Relaxed point defects in LiAsNa2 (P63/mmc)

Each is one defect in a periodic cell, named by the atoms that it adds and removes. Nearby atoms may have rearranged, and its site needn't be the most stable one. Unless it was free, the lattice is the bulk crystal's, which may come from another functional.

As in place of one Li atom (As15Li13Na28, charge -3, atomic moments summing to 0.5 μB), relaxed in r2SCAN:
56
Lattice="-4.6672 0 9.1089 -7.0007 -4.0419 -9.1089 -2.3336 -12.1257 0" pbc="T T T"
As -6.957 -4.006 -8.814
As -6.978 -9.326 -6.844
Li -7.028 -12.048 -6.671
As -9.304 -13.144 -6.609
Na -5.072 -2.935 -5.493
Na -7.021 -6.343 -5.401
Na -9.322 -10.602 -5.245
Na -6.985 -9.252 -3.851
Na -9.315 -13.318 -3.738
Na -9.5 -5.406 -3.687
Na -4.559 -5.431 -3.678
As -4.769 -10.726 -2.493
As -11.542 -14.79 -2.421
Li -4.632 -8.108 -2.378
Li -6.98 -12.071 -2.335
Li -6.983 -4.018 -2.333
Li -11.659 -12.157 -2.232
As -9.328 -10.732 -2.185
Li -9.357 -8.051 -2.248
As -7.017 -6.697 -2.212
As -4.659 -2.716 -2.224
Na -9.293 -13.484 -0.782
Na -6.974 -9.419 -0.816
Na -2.424 -9.475 -0.718
Na -11.673 -9.416 -0.746
Na -4.693 -5.428 -0.719
Na -2.258 -1.37 -0.691
Na -9.295 -5.27 -0.619
Na -11.718 -14.64 0.788
Na -4.689 -10.853 0.805
Na -9.321 -10.758 0.809
Na -11.595 -6.686 0.838
Na -4.709 -2.724 0.844
Na -6.984 -6.799 0.895
Na -2.304 -6.7 0.867
As -9.406 -13.47 2.254
As -6.943 -9.511 2.252
As -4.672 -5.41 2.276
Li -2.354 -4.003 2.336
Li -7.022 -12.185 2.393
Li -9.303 -8.097 2.443
Li -4.623 -8.096 2.371
Li -7.041 -4.095 2.401
As -2.558 -1.469 2.458
As -9.1 -5.568 2.565
Na -4.256 -10.975 3.644
Na -9.342 -10.775 3.744
Na -4.771 -2.793 3.808
Na -6.899 -6.873 3.89
Na -9.463 -13.545 5.278
Na -6.871 -9.623 5.29
Na -4.683 -5.452 5.369
As -4.729 -2.851 6.721
As -6.975 -6.812 6.94
Li -6.99 -4.07 6.852
Li -7.102 -12.189 6.964

Na in place of one As atom (As13Li14Na29, charge -2, atomic moments summing to 0.4 μB), relaxed in r2SCAN:
56
Lattice="-4.6672 0 9.1089 -7.0007 -4.0419 -9.1089 -2.3336 -12.1257 0" pbc="T T T"
Na -9.359 -13.472 -6.819
As -6.999 -9.377 -6.849
Li -6.974 -4.311 -6.833
Na -6.975 -6.775 -5.315
Na -9.366 -10.692 -5.248
Na -4.594 -2.764 -5.218
Na -6.968 -9.481 -3.777
Na -9.314 -5.39 -3.782
Na -4.688 -5.423 -3.768
Na -9.303 -13.476 -3.673
Li -11.639 -12.127 -2.426
Li -6.994 -12.13 -2.406
As -4.661 -10.786 -2.351
Li -6.987 -4.028 -2.393
As -11.654 -14.869 -2.253
Li -9.336 -8.098 -2.28
As -7 -6.756 -2.291
As -9.317 -10.75 -2.193
As -4.626 -2.726 -2.16
Li -4.635 -8.093 -2.127
Na -9.331 -13.46 -0.757
Na -11.673 -9.501 -0.807
Na -6.986 -9.435 -0.791
Na -9.365 -5.39 -0.803
Na -4.699 -5.381 -0.766
Na -2.316 -1.338 -0.771
Na -11.612 -14.902 0.738
Na -4.72 -10.791 0.686
Na -11.661 -6.779 0.731
Na -7.004 -6.738 0.722
Na -2.401 -6.637 0.697
Na -9.334 -10.762 0.775
Na -4.667 -2.688 0.795
Li -9.311 -8.091 2.239
As -9.281 -5.464 2.241
As -9.298 -13.467 2.26
Li -7.009 -12.143 2.261
As -7.061 -9.468 2.25
Li -4.888 -7.938 2.307
As -4.7 -5.289 2.282
Li -6.996 -4.04 2.282
Li -2.357 -4.022 2.283
As -2.376 -1.36 2.287
Li -11.475 -11.999 2.4
Na -9.308 -10.762 3.796
Na -4.725 -10.819 3.848
Na -7.02 -6.703 3.766
Na -4.696 -2.676 3.787
Na -9.353 -13.437 5.332
Na -6.975 -9.383 5.29
Na -4.707 -5.399 5.302
As -7.001 -6.688 6.743
Li -7.005 -4.045 6.82
As -4.665 -2.719 6.808
Li -6.989 -12.107 6.924
Na -6.956 -9.407 8.22

Na in place of one As atom (As13Li14Na29, charge -4), relaxed in r2SCAN:
56
Lattice="-4.6672 0 9.1089 -7.0007 -4.0419 -9.1089 -2.3336 -12.1257 0" pbc="T T T"
Li -6.954 -4.307 -6.878
Na -9.377 -13.45 -6.797
As -7.027 -9.407 -6.843
Na -6.975 -6.782 -5.337
Na -9.399 -10.704 -5.213
Na -4.583 -2.763 -5.21
Na -6.98 -9.504 -3.789
Na -9.312 -5.397 -3.791
Na -4.669 -5.405 -3.771
Na -9.299 -13.451 -3.706
Li -11.615 -12.13 -2.609
Li -7.002 -12.127 -2.396
As -4.637 -10.783 -2.355
Li -6.982 -4.026 -2.406
Li -9.342 -8.116 -2.285
As -6.964 -6.763 -2.3
As -11.612 -14.912 -2.231
As -9.294 -10.732 -2.173
As -4.644 -2.72 -2.168
Li -4.612 -8.099 -2.085
Na -9.354 -13.442 -0.76
Na -11.685 -9.538 -0.805
Na -6.999 -9.437 -0.782
Na -9.347 -5.433 -0.784
Na -4.689 -5.337 -0.757
Na -2.318 -1.326 -0.769
Na -4.702 -10.749 0.696
Na -11.689 -6.801 0.696
Na -2.456 -6.636 0.718
Na -11.618 -14.932 0.754
Na -9.331 -10.774 0.766
Na -6.96 -6.762 0.751
Na -4.659 -2.649 0.777
As -9.308 -13.451 2.227
Li -7.002 -12.129 2.25
As -7.106 -9.446 2.244
Li -9.321 -8.107 2.178
As -9.309 -5.5 2.233
As -4.744 -5.249 2.255
Li -7.007 -4.023 2.312
Li -2.376 -4.024 2.259
As -2.372 -1.32 2.297
Li -11.491 -12.021 2.429
Li -4.899 -7.922 2.5
Na -9.316 -10.775 3.796
Na -7.046 -6.674 3.799
Na -4.719 -2.68 3.787
Na -4.707 -10.786 3.875
Na -9.36 -13.45 5.316
Na -6.942 -9.38 5.265
Na -4.727 -5.396 5.275
As -6.988 -6.709 6.775
Li -7.007 -4.042 6.818
As -4.63 -2.738 6.795
Li -6.973 -12.119 6.949
Na -6.881 -9.419 8.22

Na in place of one As atom (As13Li14Na29, charge -1, atomic moments summing to 0.2 μB), relaxed in r2SCAN:
56
Lattice="-4.6672 0 9.1089 -7.0007 -4.0419 -9.1089 -2.3336 -12.1257 0" pbc="T T T"
Na -9.361 -13.488 -6.862
Li -6.955 -4.325 -6.888
As -6.998 -9.408 -6.824
Na -6.979 -6.783 -5.314
Na -9.37 -10.642 -5.244
Na -4.598 -2.786 -5.221
Na -6.966 -9.46 -3.762
Na -9.322 -5.412 -3.78
Na -4.679 -5.442 -3.758
Na -9.309 -13.454 -3.643
As -4.687 -10.803 -2.362
Li -6.991 -4.027 -2.375
As -11.656 -14.855 -2.316
Li -11.65 -12.128 -2.288
Li -6.99 -12.121 -2.33
Li -9.332 -8.092 -2.258
As -7.002 -6.743 -2.292
Li -2.334 -4.044 -2.273
As -9.321 -10.739 -2.203
As -4.636 -2.72 -2.183
Li -4.644 -8.092 -2.144
Na -11.647 -9.492 -0.788
Na -6.981 -9.412 -0.782
Na -9.371 -5.386 -0.817
Na -4.703 -5.385 -0.767
Na -2.308 -1.358 -0.776
Na -9.35 -13.455 -0.741
Na -11.598 -14.899 0.705
Na -4.744 -10.829 0.659
Na -11.639 -6.804 0.73
Na -7.033 -6.724 0.72
Na -2.366 -6.633 0.673
Na -9.324 -10.763 0.777
Na -4.671 -2.682 0.795
Li -4.875 -7.899 2.181
As -9.328 -13.47 2.302
Li -7.009 -12.143 2.282
Li -11.502 -12.008 2.317
As -6.998 -9.463 2.283
Li -9.296 -8.092 2.263
As -9.282 -5.468 2.259
As -4.698 -5.291 2.294
Li -7.002 -4.039 2.279
Li -2.352 -4.007 2.278
As -2.364 -1.34 2.283
Na -9.307 -10.767 3.79
Na -4.74 -10.847 3.833
Na -7.007 -6.709 3.772
Na -4.689 -2.674 3.796
Na -9.341 -13.444 5.346
Na -6.994 -9.394 5.297
Na -4.703 -5.374 5.343
As -6.995 -6.695 6.736
As -4.67 -2.71 6.82
Li -6.997 -12.111 6.89
Na -6.98 -9.423 8.196

Li in place of one As atom (As13Li15Na28, charge -2, atomic moments summing to 0.5 μB), relaxed in r2SCAN:
56
Lattice="-4.6672 0 9.1089 -7.0007 -4.0419 -9.1089 -2.3336 -12.1257 0" pbc="T T T"
Li -9.329 -13.455 -6.833
As -6.996 -9.367 -6.841
Li -6.991 -4.224 -6.818
Na -9.34 -10.766 -5.3
Na -6.987 -6.766 -5.337
Na -4.648 -2.714 -5.268
Na -6.986 -9.474 -3.797
Na -9.333 -5.393 -3.789
Na -4.671 -5.41 -3.791
Na -9.316 -13.487 -3.738
Li -7.007 -12.144 -2.408
As -4.676 -10.808 -2.352
Li -6.986 -4.035 -2.38
As -11.673 -14.869 -2.276
Li -11.653 -12.142 -2.304
Li -9.333 -8.097 -2.26
As -6.997 -6.756 -2.298
As -9.329 -10.761 -2.219
Li -4.638 -8.103 -2.177
As -4.632 -2.742 -2.181
Na -9.337 -13.477 -0.766
Na -11.681 -9.498 -0.783
Na -6.973 -9.464 -0.79
Na -9.337 -5.374 -0.791
Na -4.67 -5.403 -0.769
Na -2.346 -1.338 -0.782
Na -4.668 -10.77 0.73
Na -11.669 -6.764 0.743
Na -6.997 -6.758 0.735
Na -2.356 -6.722 0.715
Na -11.659 -14.826 0.764
Na -9.347 -10.779 0.774
Na -4.669 -2.697 0.794
Li -9.328 -8.094 2.244
Li -4.816 -8.009 2.237
As -9.291 -5.447 2.233
As -9.277 -13.476 2.266
Li -6.995 -12.144 2.267
Li -11.533 -12.041 2.311
As -7.059 -9.464 2.262
As -4.699 -5.328 2.281
Li -2.357 -4.054 2.278
Li -7.011 -4.04 2.259
As -2.363 -1.386 2.283
Na -6.999 -6.733 3.742
Na -9.342 -10.785 3.768
Na -4.652 -10.803 3.792
Na -4.678 -2.7 3.777
Na -9.364 -13.461 5.313
Na -6.985 -9.428 5.296
Na -4.682 -5.409 5.321
As -6.999 -6.704 6.716
Li -6.997 -4.049 6.826
As -4.67 -2.711 6.821
Li -7 -12.115 6.884
Na -6.979 -9.408 8.271

Li in place of one As atom (As13Li15Na28, charge -4), relaxed in r2SCAN:
56
Lattice="-4.6672 0 9.1089 -7.0007 -4.0419 -9.1089 -2.3336 -12.1257 0" pbc="T T T"
As -7.011 -9.369 -6.851
Li -6.976 -4.219 -6.876
Li -9.352 -13.447 -6.791
Na -9.368 -10.819 -5.265
Na -6.98 -6.748 -5.349
Na -4.661 -2.671 -5.27
Na -9.347 -13.465 -3.784
Na -7 -9.491 -3.809
Na -9.337 -5.385 -3.791
Na -4.653 -5.384 -3.81
Li -11.634 -12.15 -2.473
Li -7.025 -12.143 -2.465
As -4.662 -10.796 -2.368
Li -6.979 -4.035 -2.418
Li -9.34 -8.11 -2.26
As -6.972 -6.763 -2.306
As -11.628 -14.921 -2.243
As -9.315 -10.736 -2.176
As -4.634 -2.737 -2.181
Li -4.617 -8.111 -2.139
Na -9.343 -13.471 -0.783
Na -11.702 -9.516 -0.783
Na -6.972 -9.479 -0.786
Na -9.337 -5.403 -0.777
Na -4.656 -5.388 -0.765
Na -2.355 -1.296 -0.762
Na -4.625 -10.724 0.75
Na -11.684 -6.756 0.717
Na -6.965 -6.783 0.747
Na -11.686 -14.846 0.775
Na -9.349 -10.777 0.769
Na -2.409 -6.751 0.755
Na -4.655 -2.683 0.785
As -9.267 -13.461 2.227
As -7.11 -9.459 2.243
Li -9.333 -8.099 2.194
As -9.293 -5.472 2.232
Li -6.984 -12.137 2.257
As -4.74 -5.289 2.268
Li -2.366 -4.069 2.263
Li -7.024 -4.026 2.28
As -2.363 -1.375 2.293
Li -11.545 -12.052 2.352
Li -4.832 -8.004 2.402
Na -9.351 -10.783 3.765
Na -4.641 -10.768 3.82
Na -7.017 -6.724 3.76
Na -4.694 -2.708 3.771
Na -9.355 -13.459 5.302
Na -6.942 -9.428 5.284
Na -4.679 -5.44 5.284
As -6.99 -6.711 6.747
Li -6.995 -4.048 6.825
As -4.645 -2.737 6.794
Li -6.988 -12.119 6.971
Na -6.924 -9.432 8.302

Li in place of one As atom (As13Li15Na28, charge -1, atomic moments summing to 0.2 μB), relaxed in r2SCAN:
56
Lattice="-4.6672 0 9.1089 -7.0007 -4.0419 -9.1089 -2.3336 -12.1257 0" pbc="T T T"
Li -9.348 -13.487 -6.874
Li -6.964 -4.248 -6.878
As -6.991 -9.404 -6.834
Na -9.358 -10.722 -5.295
Na -6.984 -6.782 -5.337
Na -4.65 -2.75 -5.283
Na -6.982 -9.466 -3.784
Na -9.337 -5.405 -3.787
Na -4.67 -5.431 -3.776
Na -9.311 -13.48 -3.712
Li -6.991 -4.036 -2.359
As -11.664 -14.861 -2.302
Li -11.654 -12.142 -2.289
Li -7 -12.132 -2.332
As -4.684 -10.803 -2.339
Li -9.332 -8.095 -2.259
As -7 -6.754 -2.29
As -9.335 -10.76 -2.231
Li -4.643 -8.1 -2.213
As -4.643 -2.724 -2.212
Na -9.347 -13.478 -0.757
Na -11.669 -9.493 -0.79
Na -6.983 -9.441 -0.794
Na -9.353 -5.372 -0.804
Na -4.679 -5.38 -0.785
Na -2.322 -1.355 -0.778
Na -11.649 -14.849 0.736
Na -4.68 -10.809 0.708
Na -11.647 -6.796 0.742
Na -7.024 -6.735 0.73
Na -2.348 -6.704 0.712
Na -9.34 -10.78 0.778
Na -4.667 -2.688 0.794
Li -4.813 -7.965 2.205
As -9.307 -13.47 2.291
Li -6.985 -12.136 2.273
Li -11.546 -12.043 2.299
As -7.014 -9.456 2.265
Li -9.305 -8.092 2.265
As -9.296 -5.455 2.257
As -4.701 -5.331 2.281
Li -7.012 -4.037 2.27
Li -2.353 -4.043 2.268
As -2.352 -1.374 2.272
Na -9.319 -10.779 3.776
Na -4.687 -10.834 3.807
Na -7.001 -6.728 3.751
Na -4.69 -2.68 3.778
Na -9.362 -13.461 5.334
Na -6.991 -9.429 5.304
Na -4.692 -5.376 5.329
As -6.997 -6.715 6.743
Li -6.998 -4.046 6.828
As -4.668 -2.713 6.824
Li -6.999 -12.12 6.874
Na -6.968 -9.425 8.254

Li in place of one As atom (As13Li15Na28, charge -3, atomic moments summing to 0.2 μB), relaxed in r2SCAN:
56
Lattice="-4.6672 0 9.1089 -7.0007 -4.0419 -9.1089 -2.3336 -12.1257 0" pbc="T T T"
As -7.003 -9.367 -6.882
Li -6.975 -4.232 -6.868
Li -9.336 -13.474 -6.817
Na -9.334 -10.781 -5.269
Na -6.984 -6.742 -5.344
Na -4.676 -2.708 -5.276
Na -9.306 -13.48 -3.777
Na -6.997 -9.471 -3.807
Na -9.331 -5.386 -3.789
Na -4.682 -5.397 -3.793
Li -7.017 -12.137 -2.472
Li -11.637 -12.142 -2.407
As -4.678 -10.797 -2.372
Li -6.985 -4.028 -2.44
As -11.645 -14.867 -2.283
As -7 -6.763 -2.297
Li -2.33 -4.042 -2.27
As -9.333 -10.733 -2.17
Li -9.342 -8.101 -2.236
As -4.621 -2.742 -2.167
Li -4.634 -8.108 -2.135
Na -9.338 -13.48 -0.788
Na -11.692 -9.501 -0.784
Na -6.97 -9.469 -0.78
Na -9.334 -5.383 -0.783
Na -4.679 -5.401 -0.766
Na -2.348 -1.298 -0.766
Na -11.688 -14.859 0.746
Na -4.624 -10.746 0.727
Na -6.974 -6.78 0.744
Na -11.669 -6.743 0.725
Na -2.398 -6.74 0.747
Na -9.349 -10.777 0.779
Na -4.666 -2.694 0.792
As -9.287 -13.478 2.233
Li -9.318 -8.095 2.214
As -9.26 -5.47 2.25
Li -6.991 -12.144 2.26
As -7.063 -9.477 2.281
Li -4.808 -7.989 2.309
As -4.716 -5.303 2.295
Li -2.359 -4.054 2.27
Li -7.017 -4.036 2.262
As -2.381 -1.396 2.278
Li -11.561 -12.047 2.382
Na -9.36 -10.787 3.765
Na -4.632 -10.812 3.8
Na -7.002 -6.746 3.759
Na -4.684 -2.695 3.774
Na -9.365 -13.449 5.305
Na -6.965 -9.446 5.293
Na -4.674 -5.411 5.312
As -7.002 -6.702 6.738
As -4.67 -2.718 6.795
Li -6.994 -12.112 6.971
Na -6.955 -9.429 8.279

One interstitial Na atom (As28Li28Na57, charge +1), relaxed in r2SCAN:
113
Lattice="4.6672 -8.0838 9.1089 4.6672 8.0838 9.1089 -11.6679 4.0419 9.1089" pbc="T T T"
Li -0.007 -0.007 2.663
Na -2.397 1.373 3.799
Na 2.321 -1.334 5.338
Na -4.692 2.712 5.349
Na -0.001 2.68 5.337
Li 2.318 -4.023 6.834
As 0.005 -2.702 6.826
Li 0.002 0.004 6.836
As -2.328 1.338 6.824
As 2.34 1.352 6.825
Li -2.34 4.035 6.826
Li 2.331 4.027 6.829
Na -2.335 -1.352 8.324
Na 2.33 -1.338 8.317
Na -4.656 2.679 8.324
Na -0.004 2.691 8.324
Na 2.196 6.652 8.293
Na -11.644 4.037 9.102
Na 2.196 -6.657 9.941
Na -0.002 -2.689 9.905
Na 4.65 -2.645 9.902
Na -6.962 1.323 9.891
Na -2.326 1.344 9.895
Na 2.334 1.344 9.899
Na 4.661 5.215 9.934
Na -4.662 5.384 9.887
Na -0.036 5.363 9.909
As 4.666 -5.44 11.334
As -9.38 2.727 11.325
As 2.384 6.759 11.334
As -0.023 -5.376 11.402
Li -2.353 -4.033 11.41
Li 2.317 -4.028 11.389
As 2.329 -1.352 11.387
As -2.34 -1.344 11.394
Li -4.663 0 11.4
Li -0.007 -0.003 11.391
Li 4.661 -0.009 11.41
As -4.671 2.698 11.382
As 0.002 2.694 11.39
As 4.672 2.661 11.406
Li -6.981 4.045 11.38
Li -2.339 4.034 11.394
Li 2.317 4.018 11.399
As -2.324 6.735 11.385
As -6.975 6.759 11.406
Li -0.018 8.07 11.377
Na -4.689 -2.694 12.89
Na -0.01 -2.689 12.888
Na 4.648 -2.707 12.869
Na -2.338 1.341 12.887
Na 2.323 1.334 12.892
Na -7.01 1.387 12.861
Na 4.688 5.309 12.893
Na -9.281 5.43 12.9
Na -4.652 5.396 12.877
Na 0.002 5.389 12.883
Na 6.944 -1.382 14.431
Na -7.009 -1.26 14.428
Na -2.336 -1.348 14.443
Na -4.655 2.704 14.435
Na 0.007 2.697 14.442
Na -2.321 6.729 14.438
Na 2.359 6.724 14.437
Na 2.322 -1.358 14.45
Na 4.673 2.658 14.463
Na -6.981 6.748 14.457
As -0.007 -2.695 15.941
As 4.644 -2.716 15.922
Li -4.649 0.022 15.936
Li 0.007 0.006 15.932
Li 4.648 -0.002 15.946
As -2.334 1.345 15.938
As 2.338 1.342 15.945
As -7.003 1.38 15.919
Li -2.325 4.043 15.936
Li 2.33 4.039 15.928
Li -6.993 4.051 15.918
As -4.661 5.392 15.941
As 0.008 5.383 15.934
Li -4.649 8.065 15.934
Li 0.022 8.072 15.918
As -2.309 9.414 15.925
Li -2.314 -4.03 15.951
As -4.717 -2.719 15.995
As 7.047 1.316 15.995
As -6.997 9.483 15.992
Na -2.288 -1.322 17.417
Na 2.331 -1.344 17.44
Na -7.001 -1.178 17.391
Na -4.667 2.697 17.428
Na -0.007 2.694 17.434
Na 4.633 2.72 17.436
Na -6.983 6.687 17.425
Na -2.329 6.73 17.421
Na -4.524 10.686 17.384
Na -4.523 -2.598 19.039
Na -2.327 1.35 19.002
Na 2.328 1.361 19.002
Na -4.662 5.378 19.011
Na 0.003 5.391 19.003
Li -4.664 0.019 20.5
Li 0.009 0.006 20.502
As -4.672 2.691 20.503
As -0.004 2.702 20.504
Li -2.335 4.036 20.491
As -2.336 6.744 20.499
Li -4.65 8.065 20.486
Na 2.359 1.329 21.979
Na -2.333 1.363 21.99
Na -4.65 5.381 21.993
Na 0.064 2.664 23.533
Li -2.331 4.051 24.655

As in place of one Li atom (As29Li27Na56, charge +2), relaxed in r2SCAN:
112
Lattice="4.6672 -8.0838 9.1089 4.6672 8.0838 9.1089 -11.6679 4.0419 9.1089" pbc="T T T"
As 0.002 -0.002 1.567
Na -2.307 1.343 3.799
Na -4.653 2.702 5.345
Na 2.327 -1.357 5.402
Na 0.005 2.686 5.425
Li 2.333 -4.056 6.83
As -0.005 -2.694 6.819
Li -4.675 0.013 6.84
As -2.329 1.35 6.828
As 2.333 1.327 6.823
Li 2.35 4.037 6.834
Li -2.33 4.052 6.847
Li 0.001 -0.002 6.86
Na 2.331 -1.366 8.337
Na -2.349 -1.343 8.344
Na -4.671 2.71 8.305
Na 0.013 2.685 8.349
Na 2.377 6.76 8.278
Na 4.674 -2.67 9.834
Na -6.961 1.331 9.831
Na 4.653 5.22 9.781
Na -0.041 5.383 9.842
Na -0.025 -2.691 9.884
Na 2.346 1.322 9.882
Na -2.332 1.357 9.882
Na -4.637 5.392 9.872
As 4.675 -5.57 11.385
As 0.004 -5.383 11.38
Li 2.254 -4.052 11.392
Li -2.345 -4.032 11.382
As 2.365 -1.398 11.392
As -2.331 -1.329 11.384
Li -4.661 -0.003 11.369
Li 0.003 -0.011 11.391
Li 4.668 -0.023 11.371
As -4.714 2.698 11.383
As 0.031 2.738 11.392
As 4.664 2.685 11.372
As -9.495 2.781 11.376
Li -2.339 4.043 11.383
Li 2.377 3.964 11.392
Li -6.958 4.115 11.39
As -6.98 6.738 11.376
As -2.269 6.745 11.386
As 2.508 6.841 11.385
Li -0.034 8.165 11.396
Na -4.662 -2.685 12.87
Na -0.015 -2.687 12.892
Na 4.677 -2.626 12.946
Na -6.93 1.299 12.931
Na -2.337 1.345 12.892
Na 2.353 1.326 12.899
Na -9.356 5.366 12.908
Na -4.639 5.398 12.892
Na -0.074 5.35 12.943
Na 4.668 5.417 12.911
Na -7.012 -1.38 14.439
Na 7.034 -1.353 14.445
Na -2.336 -1.346 14.437
Na -4.644 2.706 14.446
Na 4.668 2.694 14.44
Na -7.003 6.725 14.431
Na 2.317 -1.356 14.466
Na 0.016 2.674 14.457
Na 2.342 6.743 14.516
Na -2.341 6.766 14.457
Li -2.329 -4.033 15.928
As -4.654 -2.693 15.923
As 0.01 -2.692 15.936
As 4.683 -2.698 15.95
Li -4.656 -0.005 15.925
Li 0.013 0.012 15.914
Li 4.669 0.006 15.929
As -7.004 1.325 15.936
As -2.327 1.349 15.927
As 2.335 1.347 15.93
As 6.988 1.345 15.925
Li -6.987 4.019 15.923
Li -2.322 4.045 15.924
Li 2.319 4.048 15.925
As -4.663 5.377 15.927
As 0.004 5.398 15.926
Li -4.671 8.081 15.932
As -7.001 9.408 15.926
As -2.346 9.44 15.947
Na -6.989 -1.417 17.388
Na -2.262 -1.308 17.388
Na 2.332 -1.32 17.423
Na -4.635 2.682 17.407
Na -0.009 2.692 17.424
Na 4.602 2.728 17.382
Na -6.991 6.658 17.389
Na -2.343 6.719 17.419
Na -4.72 10.8 17.375
Na -4.508 -2.621 18.883
Na 6.863 1.431 18.889
Na -2.314 1.349 18.986
Na 2.328 1.371 18.99
Na -4.668 5.359 18.977
Na -0.002 5.388 18.992
Li -4.581 -0.025 20.497
Li 0.019 0.013 20.489
As -4.692 2.638 20.49
As -0.004 2.708 20.486
Li -2.342 4.025 20.493
As -2.372 6.776 20.487
Li -4.72 8.008 20.488
Na -2.315 1.343 21.992
Na 2.326 1.378 22.005
Na -4.686 5.368 21.994
Na -0.005 2.702 23.532
Li -2.326 4.037 25.092

One interstitial Li atom (As28Li29Na56, charge +1), relaxed in r2SCAN:
113
Lattice="4.6672 -8.0838 9.1089 4.6672 8.0838 9.1089 -11.6679 4.0419 9.1089" pbc="T T T"
Li 0.007 0 2.219
Na -2.306 1.334 3.779
Na 2.352 -1.39 5.343
Na -4.655 2.677 5.332
Na 0.009 2.694 5.348
As 0.007 -2.699 6.828
Li -4.662 -0.002 6.824
Li 0.001 -0.004 6.82
As -2.323 1.339 6.828
As 2.34 1.337 6.837
Li -2.316 4.031 6.815
Li 2.339 4.046 6.833
Li 2.325 -4.056 6.854
Na -2.334 -1.346 8.329
Na 2.296 -1.342 8.317
Na -4.645 2.676 8.318
Na -0.002 2.691 8.335
Na -9.33 2.755 8.34
Na 2.321 6.728 8.317
Na -0.005 -2.691 9.902
Na 4.555 -2.623 9.919
Na 2.338 1.348 9.897
Na -7.002 1.354 9.873
Na -2.316 1.355 9.899
Na -4.614 5.351 9.891
Na -0.005 5.387 9.904
Na 4.674 5.396 9.877
Li -9.286 5.212 10.164
As 4.764 -5.394 11.312
As -7.095 6.732 11.304
As 0.012 -5.392 11.389
Li 2.33 -4.059 11.363
Li -2.327 -4.041 11.395
As -2.335 -1.344 11.397
As 2.322 -1.341 11.395
Li -4.669 -0.004 11.378
Li -0.009 0.004 11.406
Li 4.658 0.016 11.39
As -9.322 2.736 11.359
As -4.666 2.701 11.388
As -0.003 2.698 11.396
As 4.675 2.707 11.382
Li -6.992 4.033 11.355
Li -2.328 4.04 11.407
Li 2.333 4.044 11.386
As -2.346 6.74 11.387
As 2.336 6.741 11.382
Li -0.009 8.078 11.404
Na -4.658 -2.672 12.901
Na 0.016 -2.71 12.874
Na 4.616 -2.669 12.893
Na -6.973 1.35 12.871
Na -2.351 1.342 12.879
Na 2.323 1.363 12.887
Na -9.338 5.315 12.937
Na -4.675 5.417 12.862
Na 0 5.387 12.889
Na 4.659 5.408 12.87
Na -7.066 -1.378 14.447
Na -2.271 -1.376 14.445
Na 6.987 -1.36 14.448
Na -0.016 2.685 14.447
Na 4.671 2.699 14.443
Na -4.67 2.771 14.433
Na -2.343 6.74 14.443
Na 2.322 -1.336 14.457
Na -6.999 6.745 14.451
Na 2.332 6.737 14.455
Li -4.662 0.015 15.564
Li -2.308 -4.067 15.949
As 0.029 -2.716 15.926
As 4.669 -2.705 15.936
Li 4.656 -0.003 15.933
As 2.326 1.347 15.944
As 6.974 1.321 15.924
Li 2.337 4.046 15.927
Li -2.321 4.058 15.946
As -4.67 5.411 15.93
As -0.002 5.385 15.942
Li -4.661 8.11 15.945
As -6.995 9.434 15.929
As -2.328 9.434 15.942
As -4.662 -2.644 16.049
Li 0.016 0.005 15.957
As -6.959 1.308 15.987
As -2.377 1.315 15.989
Li -7.009 4.052 15.951
Na -7.123 -1.512 17.422
Na -2.198 -1.475 17.406
Na 2.342 -1.356 17.431
Na 0.037 2.712 17.423
Na 4.65 2.698 17.435
Na -4.67 2.811 17.408
Na -6.993 6.736 17.433
Na -2.322 6.743 17.425
Na -4.665 -0.191 18.226
Na 2.345 1.343 19.008
Na 6.935 1.315 19.013
Na -2.226 1.428 19.031
Na -4.663 5.429 19.013
Na -0.002 5.389 19.006
Li 0.004 -0.005 20.471
As -4.668 2.65 20.46
As 0.015 2.709 20.518
Li -2.333 4.06 20.508
As -2.339 6.743 20.507
Li -4.667 8.098 20.496
Li -4.671 -0.003 20.875
Na 2.325 1.347 22.001
Na -2.285 1.388 22.003
Na -4.69 5.384 21.986
Na 0.029 2.704 23.578
Li -2.34 4.014 25.04
